Relaxed surfaces of SmAu3Pd2 (Imm2)

Miller indices refer to the conventional cell with roughly a = 5.4 Å, b = 5.4 Å, c = 7.6 Å. A slab's termination, or an adsorbate's site, needn't be the most stable one. Unless it was free, the lattice is the bulk crystal's, which may come from another functional.

A (011) slab with CH3 added as an adsorbate (Au6CH3Pd4Sm2), relaxed in RPBE with the first 6 atoms held:
16
Lattice="5.4942 0 0 -2.7471 4.7634 0 0 0 22.787" pbc="T T F"
Au 2.747 4.743 6.74
Pd 2.747 1.686 6.963
Sm 0 3.239 7.737
Au 1.371 0.863 9.292
Au 4.123 0.863 9.292
Pd 2.747 3.253 9.29
Au 0.001 3.267 10.91
Pd 0 0.261 11.575
Sm 2.748 1.766 12.046
Au -1.357 4.11 13.749
Au 1.367 4.111 13.753
Pd 0.005 1.778 13.931
C 0.003 2.055 16.016
H 0.841 1.421 16.333
H 4.533 1.632 16.326
H 0.119 3.072 16.4
